Relaxed structures from a DFT study of the etch step (*NH)2(*O)SiF + HF(g) → (*NH)2SiF2 + *OH (HF breaking the Si-O back bond; NH in place of two of the site's O neighbours) on α-cristobalite SiO2(101) with 4.9 single silanols per nm²

They can include metastable forms, forms that only their symmetry keeps from distorting, and reference structures, such as a clean host or a free molecule. Many lattices were held, and may come from another functional. Learned potentials proposed many of the starting structures, and made any amorphous part.

A slab (2 F, 18 H, 2 N, 61 O and 32 Si atoms), relaxed in r2SCAN+rVV10 with the first 40 atoms held:
115
Lattice="12.8567 0 0 -2.0524 12.6918 0 0 0 22.5" pbc="T T F"
H 7.08 2.814 6
H 3.353 5.987 6
H -0.375 9.16 6
H 8.755 12.333 6
H 1.73 0.184 6.474
H 10.859 3.357 6.474
H 7.132 6.53 6.474
H 3.405 9.703 6.474
O 5.86 1.102 7.332
O 2.133 4.275 7.332
O 11.262 7.448 7.332
O 7.535 10.621 7.332
Si 6.589 2.542 7.355
Si 2.862 5.715 7.355
Si -0.866 8.888 7.355
Si 8.264 12.061 7.355
Si 2.254 0.295 7.843
O 9.267 0.518 7.774
Si 11.383 3.467 7.843
O 5.539 3.691 7.774
Si 7.656 6.64 7.843
O 1.812 6.864 7.774
Si 3.929 9.813 7.843
O 10.941 10.037 7.774
O 0 2.816 7.898
O 9.129 5.989 7.898
O 5.402 9.162 7.898
O 1.675 12.335 7.898
Si 5.232 0.017 8.345
O 2.383 1.84 8.29
Si 1.505 3.19 8.345
O 11.512 5.013 8.29
Si 10.634 6.363 8.345
O 7.785 8.186 8.29
Si 6.907 9.536 8.345
O 4.058 11.358 8.29
O 7.806 2.577 8.414
O 4.078 5.75 8.414
O 0.351 8.923 8.414
O 9.481 12.096 8.414
Si 9.103 1.716 8.857
O 10.408 2.672 8.867
Si 5.379 4.893 8.854
O 6.68 5.85 8.866
Si 1.649 8.064 8.85
O 2.955 9.016 8.869
Si 10.78 11.24 8.851
O -0.773 12.193 8.866
O 5.241 0.641 9.827
O 1.569 3.888 9.797
O 10.666 7.018 9.818
O 6.896 10.169 9.831
O 1.44 7.465 10.337
O 10.573 10.677 10.35
O 8.913 1.136 10.36
O 5.206 4.329 10.364
O 0.274 2.144 11.199
Si 0.939 3.616 11.248
O 9.177 5.387 11.22
Si 4.618 0.425 11.302
Si 9.996 6.782 11.261
O 5.523 8.483 11.307
Si 6.259 9.931 11.291
O 1.809 11.686 11.333
O 3.562 1.633 11.572
O -0.149 4.756 11.596
O 9.007 8.007 11.609
O 5.2 11.1 11.651
Si 9.518 1.371 11.849
Si 5.71 4.503 11.895
Si 1.934 7.657 11.866
Si -1.74 10.859 11.865
O 11.023 0.804 11.999
O -0.28 10.199 12.023
O 7.186 3.89 12.124
O 3.407 7.018 12.067
O 9.622 2.962 12.153
O 2.09 9.215 12.243
Si 12.559 1.127 12.325
Si 8.737 4.296 12.342
O 5.795 6.06 12.322
O -1.555 12.417 12.264
O 2.104 3.698 12.372
O 11.158 6.758 12.387
Si 4.93 7.421 12.376
O 7.45 9.989 12.386
Si 1.249 10.589 12.393
N 5.842 0.55 12.48
Si 3.361 2.747 12.729
Si -0.383 5.884 12.739
H 5.991 1.492 12.83
O 4.7 3.657 12.846
O 0.894 6.873 12.828
Si 8.773 9.133 12.752
O 10.055 10.118 12.841
Si 5.128 12.253 12.799
N 8.579 0.508 12.973
H 9.101 0.286 13.815
O -0.128 1.828 13.79
O 8.965 4.931 13.823
O 5.002 8.085 13.88
O 1.41 11.185 13.889
O 2.968 2.024 14.137
H 9.88 4.92 14.142
H 0.768 1.787 14.16
O -0.742 5.154 14.152
H 5.883 8.284 14.23
O 8.407 8.438 14.177
F 4.976 11.485 14.187
H 3.368 1.166 14.327
H -0.38 4.27 14.293
H 8.837 7.607 14.404
H 1.972 10.645 14.473
H 3.786 8.915 14.652
F 3.061 9.314 15.125

A slab (2 F, 18 H, 2 N, 61 O and 32 Si atoms), relaxed in r2SCAN+rVV10 with the first 40 atoms held:
115
Lattice="12.8567 0 0 -2.0524 12.6918 0 0 0 22.5" pbc="T T F"
H 7.08 2.814 6
H 3.353 5.987 6
H -0.375 9.16 6
H 8.755 12.333 6
H 1.73 0.184 6.474
H 10.859 3.357 6.474
H 7.132 6.53 6.474
H 3.405 9.703 6.474
O 5.86 1.102 7.332
O 2.133 4.275 7.332
O 11.262 7.448 7.332
O 7.535 10.621 7.332
Si 6.589 2.542 7.355
Si 2.862 5.715 7.355
Si -0.866 8.888 7.355
Si 8.264 12.061 7.355
Si 2.254 0.295 7.843
O 9.267 0.518 7.774
Si 11.383 3.467 7.843
O 5.539 3.691 7.774
Si 7.656 6.64 7.843
O 1.812 6.864 7.774
Si 3.929 9.813 7.843
O 10.941 10.037 7.774
O 0 2.816 7.898
O 9.129 5.989 7.898
O 5.402 9.162 7.898
O 1.675 12.335 7.898
Si 5.232 0.017 8.345
O 2.383 1.84 8.29
Si 1.505 3.19 8.345
O 11.512 5.013 8.29
Si 10.634 6.363 8.345
O 7.785 8.186 8.29
Si 6.907 9.536 8.345
O 4.058 11.358 8.29
O 7.806 2.577 8.414
O 4.078 5.75 8.414
O 0.351 8.923 8.414
O 9.481 12.096 8.414
Si 5.38 4.894 8.85
Si 10.782 11.241 8.846
Si 9.101 1.714 8.861
O 10.407 2.671 8.866
O 6.682 5.847 8.866
Si 1.649 8.064 8.851
O 2.954 9.023 8.874
O -0.77 12.194 8.866
O 5.24 0.632 9.838
O 1.544 3.884 9.799
O 10.632 6.998 9.831
O 6.937 10.155 9.829
O 1.444 7.486 10.345
O 10.605 10.663 10.343
O 8.893 1.125 10.353
O 5.193 4.319 10.351
O 0.142 2.189 11.182
Si 0.865 3.634 11.231
Si 6.224 9.869 11.248
Si 4.652 0.497 11.334
O 9.159 5.377 11.282
Si 9.962 6.786 11.282
O 5.594 8.371 11.261
O 3.483 1.624 11.527
H 4.135 10.514 11.509
O 5.008 10.924 11.473
O 1.987 11.694 11.492
O -0.182 4.814 11.566
O 8.974 8.02 11.62
Si 9.45 1.312 11.866
Si 5.677 4.486 11.886
Si 1.953 7.661 11.873
Si -1.739 10.895 11.86
O 10.96 0.747 12.01
O 7.142 3.845 12.123
O 3.422 7.024 12.057
O -0.256 10.281 12.062
O 9.542 2.904 12.18
O -1.577 12.461 12.223
Si 12.485 1.141 12.311
O 2.112 9.228 12.258
O 2.021 3.681 12.365
Si 8.691 4.26 12.372
O 5.787 6.015 12.35
O 11.14 6.799 12.398
Si 4.958 7.397 12.397
O 7.398 10.032 12.36
N 5.805 0.893 12.525
Si 1.274 10.6 12.463
H 5.817 1.903 12.658
Si 3.289 2.738 12.696
Si -0.4 5.921 12.734
Si 8.733 9.182 12.73
O 4.633 3.644 12.804
O 0.888 6.902 12.827
O 10.033 10.153 12.812
N 8.575 0.38 12.994
H 7.165 12.465 13.496
Si 6.987 0.287 13.564
O -0.186 1.831 13.777
O 8.893 4.868 13.865
O 5.029 8.091 13.855
O 1.343 11.112 14.003
H 0.71 1.773 14.145
O 2.892 2.043 14.115
O -0.741 5.18 14.142
F 4.566 11.525 14.096
H 9.8 4.858 14.203
H 5.901 8.296 14.216
O 8.374 8.534 14.178
H -0.354 4.309 14.293
H 3.436 1.314 14.434
H 2.196 11.009 14.439
H 8.882 7.777 14.483
F 6.864 1.181 14.878

A slab (2 F, 18 H, 2 N, 61 O and 32 Si atoms), relaxed in r2SCAN+rVV10 with the first 40 atoms held:
115
Lattice="12.8567 0 0 -2.0524 12.6918 0 0 0 22.5" pbc="T T F"
H 7.08 2.814 6
H 3.353 5.987 6
H -0.375 9.16 6
H 8.755 12.333 6
H 1.73 0.184 6.474
H 10.859 3.357 6.474
H 7.132 6.53 6.474
H 3.405 9.703 6.474
O 5.86 1.102 7.332
O 2.133 4.275 7.332
O 11.262 7.448 7.332
O 7.535 10.621 7.332
Si 6.589 2.542 7.355
Si 2.862 5.715 7.355
Si -0.866 8.888 7.355
Si 8.264 12.061 7.355
Si 2.254 0.295 7.843
O 9.267 0.518 7.774
Si 11.383 3.467 7.843
O 5.539 3.691 7.774
Si 7.656 6.64 7.843
O 1.812 6.864 7.774
Si 3.929 9.813 7.843
O 10.941 10.037 7.774
O 0 2.816 7.898
O 9.129 5.989 7.898
O 5.402 9.162 7.898
O 1.675 12.335 7.898
Si 5.232 0.017 8.345
O 2.383 1.84 8.29
Si 1.505 3.19 8.345
O 11.512 5.013 8.29
Si 10.634 6.363 8.345
O 7.785 8.186 8.29
Si 6.907 9.536 8.345
O 4.058 11.358 8.29
O 7.806 2.577 8.414
O 4.078 5.75 8.414
O 0.351 8.923 8.414
O 9.481 12.096 8.414
Si 10.78 11.24 8.847
Si 9.104 1.716 8.854
O 10.409 2.671 8.866
Si 5.377 4.891 8.853
O 6.679 5.847 8.866
Si 1.649 8.065 8.852
O 2.955 9.019 8.869
O -0.771 12.192 8.866
O 5.258 0.641 9.827
O 1.588 3.899 9.79
O 10.657 7.01 9.824
O 6.892 10.151 9.842
O 5.19 4.294 10.347
O 1.436 7.494 10.349
O 10.57 10.677 10.343
O 8.924 1.126 10.356
O 0.326 2.126 11.171
Si 0.974 3.604 11.241
Si 4.657 0.389 11.302
O 9.202 5.385 11.266
Si 10.024 6.778 11.289
O 5.56 8.441 11.339
Si 6.307 9.876 11.321
O 1.902 11.623 11.323
O 3.569 1.556 11.603
O -0.123 4.724 11.607
O 9.047 8.005 11.659
O 5.239 11.042 11.719
Si 9.57 1.37 11.827
Si -1.701 10.855 11.84
Si 5.731 4.448 11.866
Si 1.966 7.627 11.872
O -0.239 10.178 11.942
O 11.07 0.788 11.956
O 7.208 3.813 12.04
O 3.44 6.985 12.01
O 9.668 2.954 12.136
O -1.492 12.411 12.238
Si 12.605 1.112 12.294
Si 8.736 4.261 12.339
O 5.825 5.997 12.295
O 2.111 9.174 12.333
O 2.15 3.674 12.354
O 11.215 6.742 12.381
Si 4.964 7.36 12.399
O 7.506 9.96 12.4
Si 1.272 10.557 12.37
N 5.894 0.531 12.471
Si 3.385 2.706 12.731
H 6.026 1.477 12.82
O 4.742 3.587 12.832
Si -0.348 5.853 12.754
O 0.943 6.828 12.837
Si 8.848 9.139 12.806
O 10.123 10.135 12.848
Si 5.196 12.263 12.777
N 8.644 0.5 12.965
H 9.176 0.274 13.798
O -0.102 1.818 13.76
O 1.351 11.232 13.85
O 8.837 4.823 13.853
O 5.15 7.91 13.91
H 0.791 1.796 14.137
O 2.978 2.002 14.146
H 9.714 5.038 14.198
O -0.685 5.126 14.168
F 5.042 11.557 14.24
H 3.307 1.106 14.295
H -0.42 4.203 14.258
H 4.451 8.419 14.341
O 8.707 8.519 14.289
H 7.897 8.04 14.494
H 1.791 10.7 14.526
H 4.059 10.497 14.859
F 3.459 9.817 15.137

A slab (2 F, 18 H, 2 N, 61 O and 32 Si atoms), relaxed in r2SCAN+rVV10 with the first 40 atoms held:
115
Lattice="12.8567 0 0 -2.0524 12.6918 0 0 0 22.5" pbc="T T F"
H 7.08 2.814 6
H 3.353 5.987 6
H -0.375 9.16 6
H 8.755 12.333 6
H 1.73 0.184 6.474
H 10.859 3.357 6.474
H 7.132 6.53 6.474
H 3.405 9.703 6.474
O 5.86 1.102 7.332
O 2.133 4.275 7.332
O 11.262 7.448 7.332
O 7.535 10.621 7.332
Si 6.589 2.542 7.355
Si 2.862 5.715 7.355
Si -0.866 8.888 7.355
Si 8.264 12.061 7.355
Si 2.254 0.295 7.843
O 9.267 0.518 7.774
Si 11.383 3.467 7.843
O 5.539 3.691 7.774
Si 7.656 6.64 7.843
O 1.812 6.864 7.774
Si 3.929 9.813 7.843
O 10.941 10.037 7.774
O 0 2.816 7.898
O 9.129 5.989 7.898
O 5.402 9.162 7.898
O 1.675 12.335 7.898
Si 5.232 0.017 8.345
O 2.383 1.84 8.29
Si 1.505 3.19 8.345
O 11.512 5.013 8.29
Si 10.634 6.363 8.345
O 7.785 8.186 8.29
Si 6.907 9.536 8.345
O 4.058 11.358 8.29
O 7.806 2.577 8.414
O 4.078 5.75 8.414
O 0.351 8.923 8.414
O 9.481 12.096 8.414
Si 1.649 8.063 8.85
Si 9.103 1.716 8.857
O 10.408 2.672 8.866
Si 5.379 4.893 8.854
O 6.68 5.85 8.866
O 2.955 9.016 8.869
Si 10.78 11.239 8.851
O -0.773 12.193 8.866
O 5.243 0.639 9.828
O 1.564 3.888 9.798
O 10.669 7.02 9.817
O 6.897 10.168 9.831
O 1.439 7.463 10.335
O 10.574 10.672 10.349
O 8.915 1.135 10.36
O 5.207 4.329 10.364
O 0.282 2.139 11.202
O 9.183 5.383 11.215
Si 4.621 0.421 11.303
Si 0.94 3.613 11.251
Si 9.998 6.781 11.258
O 5.524 8.483 11.308
Si 6.262 9.93 11.293
O 1.81 11.683 11.332
O 3.564 1.629 11.573
O -0.15 4.749 11.61
O 9.003 8 11.605
O 5.206 11.101 11.654
Si 9.523 1.371 11.848
Si 5.713 4.501 11.894
Si 1.937 7.655 11.862
Si -1.736 10.851 11.864
O 11.027 0.803 11.996
O -0.276 10.191 12.021
O 7.191 3.891 12.121
O 3.409 7.015 12.061
O 9.628 2.962 12.153
O 2.096 9.212 12.242
Si 12.563 1.12 12.326
Si 8.741 4.295 12.338
O 5.796 6.058 12.323
O -1.553 12.409 12.263
O 2.11 3.699 12.37
O 11.161 6.759 12.383
Si 4.932 7.419 12.374
O 7.454 9.985 12.386
Si 1.252 10.584 12.392
N 5.843 0.545 12.483
Si 3.365 2.745 12.729
Si -0.383 5.888 12.743
H 5.985 1.485 12.843
O 4.705 3.653 12.846
O 0.898 6.871 12.826
Si 8.775 9.125 12.751
O 10.06 10.106 12.839
Si 5.133 12.253 12.802
N 8.582 0.512 12.973
H 9.095 0.308 13.825
O -0.123 1.815 13.793
O 8.968 4.934 13.819
O 5.001 8.083 13.878
O 1.413 11.182 13.888
O 2.969 2.024 14.137
H 9.883 4.923 14.139
H 0.774 1.778 14.16
O -0.748 5.178 14.164
H 5.881 8.278 14.231
O 8.413 8.422 14.173
F 4.986 11.487 14.191
H 3.369 1.166 14.327
H -0.355 4.315 14.341
H 8.825 7.577 14.38
H 1.972 10.64 14.474
H 3.787 8.91 14.658
F 3.065 9.31 15.133

A slab (2 F, 18 H, 2 N, 61 O and 32 Si atoms), relaxed in r2SCAN+rVV10 with the first 40 atoms held:
115
Lattice="12.8567 0 0 -2.0524 12.6918 0 0 0 22.5" pbc="T T F"
H 7.08 2.814 6
H 3.353 5.987 6
H -0.375 9.16 6
H 8.755 12.333 6
H 1.73 0.184 6.474
H 10.859 3.357 6.474
H 7.132 6.53 6.474
H 3.405 9.703 6.474
O 5.86 1.102 7.332
O 2.133 4.275 7.332
O 11.262 7.448 7.332
O 7.535 10.621 7.332
Si 6.589 2.542 7.355
Si 2.862 5.715 7.355
Si -0.866 8.888 7.355
Si 8.264 12.061 7.355
Si 2.254 0.295 7.843
O 9.267 0.518 7.774
Si 11.383 3.467 7.843
O 5.539 3.691 7.774
Si 7.656 6.64 7.843
O 1.812 6.864 7.774
Si 3.929 9.813 7.843
O 10.941 10.037 7.774
O 0 2.816 7.898
O 9.129 5.989 7.898
O 5.402 9.162 7.898
O 1.675 12.335 7.898
Si 5.232 0.017 8.345
O 2.383 1.84 8.29
Si 1.505 3.19 8.345
O 11.512 5.013 8.29
Si 10.634 6.363 8.345
O 7.785 8.186 8.29
Si 6.907 9.536 8.345
O 4.058 11.358 8.29
O 7.806 2.577 8.414
O 4.078 5.75 8.414
O 0.351 8.923 8.414
O 9.481 12.096 8.414
Si 1.649 8.064 8.85
Si 9.103 1.716 8.857
O 10.408 2.671 8.866
Si 5.379 4.893 8.854
O 6.68 5.85 8.866
O 2.955 9.017 8.868
Si 10.78 11.239 8.851
O -0.773 12.193 8.866
O 5.241 0.639 9.828
O 1.569 3.89 9.796
O 10.669 7.019 9.817
O 6.896 10.168 9.832
O 1.44 7.464 10.336
O 8.914 1.138 10.361
O 5.207 4.328 10.363
O 10.574 10.675 10.35
O 0.275 2.145 11.197
Si 0.937 3.618 11.246
O 9.171 5.392 11.217
Si 4.616 0.425 11.302
Si 9.994 6.786 11.257
O 5.515 8.49 11.31
Si 6.258 9.935 11.292
O 1.805 11.686 11.334
O 3.56 1.634 11.569
O -0.153 4.757 11.594
O 9.005 8.012 11.599
O 5.206 11.111 11.649
Si 9.519 1.378 11.849
Si 5.709 4.505 11.894
Si 1.932 7.656 11.866
Si -1.74 10.859 11.867
O 11.022 0.81 12.001
O -0.281 10.199 12.029
O 7.186 3.893 12.126
O 3.405 7.017 12.07
O 9.625 2.97 12.151
O 2.089 9.214 12.243
Si 12.559 1.129 12.324
Si 8.736 4.302 12.34
O 5.794 6.063 12.317
O -1.557 12.418 12.262
O 2.103 3.701 12.369
O 11.155 6.76 12.384
Si 4.928 7.423 12.376
O 7.448 9.988 12.389
Si 1.249 10.589 12.396
N 5.837 0.55 12.483
Si 3.359 2.749 12.726
Si -0.387 5.885 12.738
Si 8.772 9.131 12.75
H 5.983 1.491 12.837
O 4.698 3.659 12.845
O 0.891 6.873 12.827
O 10.052 10.118 12.842
Si 5.13 12.26 12.8
N 8.574 0.523 12.975
H 9.082 0.328 13.831
O -0.124 1.831 13.788
O 8.966 4.94 13.821
O 5.002 8.082 13.882
O 1.416 11.185 13.891
O 2.965 2.024 14.133
H 9.881 4.926 14.142
O -0.752 5.156 14.149
H 0.773 1.792 14.155
H 5.883 8.286 14.228
O 8.414 8.419 14.168
F 4.983 11.49 14.187
H 3.363 1.164 14.317
H -0.379 4.279 14.299
H 8.821 7.569 14.365
H 1.98 10.647 14.475
H 3.795 8.917 14.661
F 3.079 9.327 15.138

A slab (2 F, 18 H, 2 N, 61 O and 32 Si atoms), relaxed in r2SCAN+rVV10 with the first 40 atoms held:
115
Lattice="12.8567 0 0 -2.0524 12.6918 0 0 0 22.5" pbc="T T F"
H 7.08 2.814 6
H 3.353 5.987 6
H -0.375 9.16 6
H 8.755 12.333 6
H 1.73 0.184 6.474
H 10.859 3.357 6.474
H 7.132 6.53 6.474
H 3.405 9.703 6.474
O 5.86 1.102 7.332
O 2.133 4.275 7.332
O 11.262 7.448 7.332
O 7.535 10.621 7.332
Si 6.589 2.542 7.355
Si 2.862 5.715 7.355
Si -0.866 8.888 7.355
Si 8.264 12.061 7.355
Si 2.254 0.295 7.843
O 9.267 0.518 7.774
Si 11.383 3.467 7.843
O 5.539 3.691 7.774
Si 7.656 6.64 7.843
O 1.812 6.864 7.774
Si 3.929 9.813 7.843
O 10.941 10.037 7.774
O 0 2.816 7.898
O 9.129 5.989 7.898
O 5.402 9.162 7.898
O 1.675 12.335 7.898
Si 5.232 0.017 8.345
O 2.383 1.84 8.29
Si 1.505 3.19 8.345
O 11.512 5.013 8.29
Si 10.634 6.363 8.345
O 7.785 8.186 8.29
Si 6.907 9.536 8.345
O 4.058 11.358 8.29
O 7.806 2.577 8.414
O 4.078 5.75 8.414
O 0.351 8.923 8.414
O 9.481 12.096 8.414
Si 5.38 4.895 8.847
Si 10.782 11.24 8.849
Si 9.099 1.713 8.861
O 10.406 2.665 8.871
O 6.681 5.849 8.863
Si 1.65 8.065 8.854
O 2.953 9.021 8.863
O -0.771 12.195 8.864
O 5.26 0.63 9.841
O 1.541 3.902 9.79
O 10.631 7.022 9.82
O 6.982 10.144 9.826
O 5.204 4.315 10.345
O 8.863 1.099 10.357
O 1.452 7.494 10.351
O 10.601 10.678 10.351
H 5.417 12.005 10.769
O 0.106 2.252 11.179
Si 0.844 3.69 11.22
Si 6.224 10.022 11.248
Si 4.621 0.555 11.329
O 9.083 5.482 11.268
Si 9.933 6.862 11.263
O 5.155 11.244 11.306
O 5.423 8.625 11.368
O 3.517 1.754 11.485
O -0.201 4.88 11.529
O 1.868 11.804 11.499
O 8.974 8.123 11.579
Si 9.423 1.396 11.869
Si 5.657 4.594 11.875
Si 1.921 7.717 11.888
Si -1.761 10.945 11.871
O 10.926 0.831 12.044
O 9.511 3.002 12.055
O 3.382 7.083 12.133
O -0.289 10.337 12.11
O 7.108 3.946 12.184
O 5.782 6.159 12.198
O 2.057 9.283 12.248
O -1.613 12.522 12.195
Si 12.464 1.204 12.312
O 1.987 3.741 12.364
Si 8.669 4.347 12.355
O 11.098 6.845 12.391
Si 4.912 7.508 12.429
O 7.385 10.108 12.38
N 5.798 0.945 12.506
Si 1.252 10.663 12.474
H 5.874 1.96 12.584
Si 3.29 2.839 12.678
Si -0.435 5.97 12.712
Si 8.715 9.247 12.726
O 4.595 3.797 12.813
O 0.842 6.956 12.83
O 10.005 10.227 12.833
N 8.545 0.552 13.063
Si 6.944 0.303 13.563
H 9.215 0.097 13.68
O -0.184 1.885 13.78
O 8.954 4.9 13.853
O 5.053 8.042 13.947
O 1.369 11.163 14.016
F 4.583 11.488 13.954
H 0.716 1.828 14.134
O 2.912 2.106 14.083
H 9.881 4.916 14.136
O -0.794 5.199 14.103
O 8.36 8.546 14.149
H -0.381 4.342 14.261
H 5.936 8.275 14.259
H 3.49 1.408 14.408
H 8.871 7.779 14.427
H 2.189 10.94 14.468
F 6.75 1.059 14.952

A slab (2 F, 18 H, 2 N, 61 O and 32 Si atoms), relaxed in r2SCAN+rVV10 with the first 40 atoms held:
115
Lattice="12.8567 0 0 -2.0524 12.6918 0 0 0 22.5" pbc="T T F"
H 7.08 2.814 6
H 3.353 5.987 6
H -0.375 9.16 6
H 8.755 12.333 6
H 1.73 0.184 6.474
H 10.859 3.357 6.474
H 7.132 6.53 6.474
H 3.405 9.703 6.474
O 5.86 1.102 7.332
O 2.133 4.275 7.332
O 11.262 7.448 7.332
O 7.535 10.621 7.332
Si 6.589 2.542 7.355
Si 2.862 5.715 7.355
Si -0.866 8.888 7.355
Si 8.264 12.061 7.355
Si 2.254 0.295 7.843
O 9.267 0.518 7.774
Si 11.383 3.467 7.843
O 5.539 3.691 7.774
Si 7.656 6.64 7.843
O 1.812 6.864 7.774
Si 3.929 9.813 7.843
O 10.941 10.037 7.774
O 0 2.816 7.898
O 9.129 5.989 7.898
O 5.402 9.162 7.898
O 1.675 12.335 7.898
Si 5.232 0.017 8.345
O 2.383 1.84 8.29
Si 1.505 3.19 8.345
O 11.512 5.013 8.29
Si 10.634 6.363 8.345
O 7.785 8.186 8.29
Si 6.907 9.536 8.345
O 4.058 11.358 8.29
O 7.806 2.577 8.414
O 4.078 5.75 8.414
O 0.351 8.923 8.414
O 9.481 12.096 8.414
Si 10.78 11.24 8.844
Si 9.1 1.712 8.862
O 10.406 2.664 8.871
Si 5.378 4.897 8.851
O 6.682 5.848 8.865
Si 1.649 8.067 8.854
O 2.954 9.02 8.864
O -0.771 12.192 8.864
O 5.273 0.612 9.848
O 1.556 3.899 9.79
O 10.618 7.017 9.823
O 7.012 10.139 9.825
O 10.577 10.672 10.337
O 8.87 1.086 10.356
O 5.19 4.34 10.356
O 1.432 7.523 10.36
H 5.463 11.986 10.736
O 0.149 2.218 11.163
Si 0.872 3.663 11.223
Si 6.257 10.004 11.243
Si 4.661 0.515 11.345
O 9.113 5.464 11.302
Si 9.95 6.851 11.284
O 5.419 8.621 11.339
O 5.198 11.239 11.291
O 3.558 1.71 11.512
O -0.182 4.838 11.546
O 1.906 11.762 11.51
O 8.983 8.103 11.616
Si -1.752 10.921 11.844
Si 9.448 1.374 11.864
Si 5.662 4.579 11.888
Si 1.919 7.699 11.895
O 10.957 0.815 12.017
O -0.282 10.275 12.021
O 9.523 2.978 12.058
O 7.115 3.922 12.148
O 3.393 7.071 12.075
O -1.574 12.493 12.182
Si 12.497 1.175 12.294
O 5.777 6.142 12.265
O 2.046 9.25 12.344
O 2.019 3.704 12.364
Si 8.673 4.319 12.366
O 11.142 6.831 12.379
Si 4.917 7.503 12.402
O 7.395 10.056 12.394
N 5.844 0.864 12.526
Si 1.233 10.643 12.459
H 5.939 1.877 12.626
Si 3.316 2.802 12.693
Si -0.418 5.934 12.724
O 4.617 3.764 12.828
O 0.872 6.907 12.843
Si 8.752 9.232 12.769
O 10.031 10.228 12.833
N 8.592 0.517 13.065
Si 7.001 0.181 13.553
H 9.275 0.12 13.707
O -0.159 1.854 13.764
O 8.879 4.829 13.885
O 5.157 8.047 13.914
F 4.713 11.333 13.887
O 1.314 11.271 13.96
H 0.746 1.816 14.114
O 2.934 2.066 14.096
O -0.773 5.173 14.117
H 4.918 8.961 14.104
H -0.434 4.277 14.239
H 9.777 5.024 14.184
O 8.612 8.59 14.244
H 3.48 1.325 14.383
H 7.805 8.103 14.443
H 1.045 10.716 14.697
F 6.795 0.851 14.983

A slab (2 F, 18 H, 2 N, 61 O and 32 Si atoms), relaxed in r2SCAN+rVV10 with the first 40 atoms held:
115
Lattice="12.8567 0 0 -2.0524 12.6918 0 0 0 22.5" pbc="T T F"
H 7.08 2.814 6
H 3.353 5.987 6
H -0.375 9.16 6
H 8.755 12.333 6
H 1.73 0.184 6.474
H 10.859 3.357 6.474
H 7.132 6.53 6.474
H 3.405 9.703 6.474
O 5.86 1.102 7.332
O 2.133 4.275 7.332
O 11.262 7.448 7.332
O 7.535 10.621 7.332
Si 6.589 2.542 7.355
Si 2.862 5.715 7.355
Si -0.866 8.888 7.355
Si 8.264 12.061 7.355
Si 2.254 0.295 7.843
O 9.267 0.518 7.774
Si 11.383 3.467 7.843
O 5.539 3.691 7.774
Si 7.656 6.64 7.843
O 1.812 6.864 7.774
Si 3.929 9.813 7.843
O 10.941 10.037 7.774
O 0 2.816 7.898
O 9.129 5.989 7.898
O 5.402 9.162 7.898
O 1.675 12.335 7.898
Si 5.232 0.017 8.345
O 2.383 1.84 8.29
Si 1.505 3.19 8.345
O 11.512 5.013 8.29
Si 10.634 6.363 8.345
O 7.785 8.186 8.29
Si 6.907 9.536 8.345
O 4.058 11.358 8.29
O 7.806 2.577 8.414
O 4.078 5.75 8.414
O 0.351 8.923 8.414
O 9.481 12.096 8.414
Si 10.782 11.241 8.847
Si 9.102 1.716 8.859
O 10.408 2.672 8.865
Si 5.379 4.893 8.851
O 6.682 5.846 8.866
Si 1.649 8.064 8.852
O 2.955 9.022 8.876
O -0.77 12.193 8.866
O 5.253 0.626 9.84
O 1.547 3.884 9.798
O 10.636 6.993 9.832
O 6.926 10.147 9.834
O 1.437 7.49 10.347
O 10.599 10.665 10.344
O 8.896 1.137 10.352
O 5.185 4.318 10.352
O 0.165 2.163 11.171
Si 0.87 3.617 11.228
Si 4.653 0.471 11.33
O 9.176 5.343 11.271
Si 9.968 6.76 11.28
O 5.616 8.328 11.26
Si 6.225 9.836 11.254
O 3.471 1.587 11.522
H 4.125 10.464 11.514
O 4.999 10.875 11.506
O 1.987 11.663 11.457
O -0.189 4.786 11.568
O 8.968 7.987 11.618
Si 9.455 1.296 11.869
Si 5.668 4.458 11.891
Si 1.945 7.65 11.876
Si -1.745 10.88 11.863
O 10.968 0.737 11.981
O 3.417 7.016 12.044
O 7.141 3.836 12.113
O -0.259 10.268 12.053
O 9.525 2.878 12.232
O -1.582 12.442 12.247
Si 12.488 1.129 12.304
O 2.102 9.212 12.283
O 2.028 3.668 12.36
Si 8.686 4.248 12.374
O 5.763 5.981 12.383
O 11.142 6.777 12.398
Si 4.952 7.374 12.4
O 7.403 10.01 12.363
N 5.783 0.859 12.546
Si 1.27 10.593 12.451
H 5.722 1.858 12.746
Si 3.277 2.702 12.689
Si -0.401 5.895 12.737
Si 8.735 9.147 12.731
O 4.632 3.594 12.801
O 0.887 6.876 12.825
O 10.031 10.125 12.809
N 8.582 0.324 12.96
H 7.11 12.251 13.292
Si 7.005 0.285 13.563
O -0.199 1.841 13.763
O 5.012 8.089 13.848
O 8.878 4.896 13.854
O 1.341 11.15 13.977
H 0.693 1.782 14.14
O 2.873 1.995 14.101
O -0.736 5.148 14.143
H 9.772 4.851 14.219
H 5.879 8.299 14.216
O 8.385 8.485 14.173
F 4.61 11.543 14.157
H 3.335 1.186 14.349
H -0.391 4.254 14.262
H 8.799 7.646 14.401
H 2.174 11.001 14.44
F 6.911 1.257 14.822
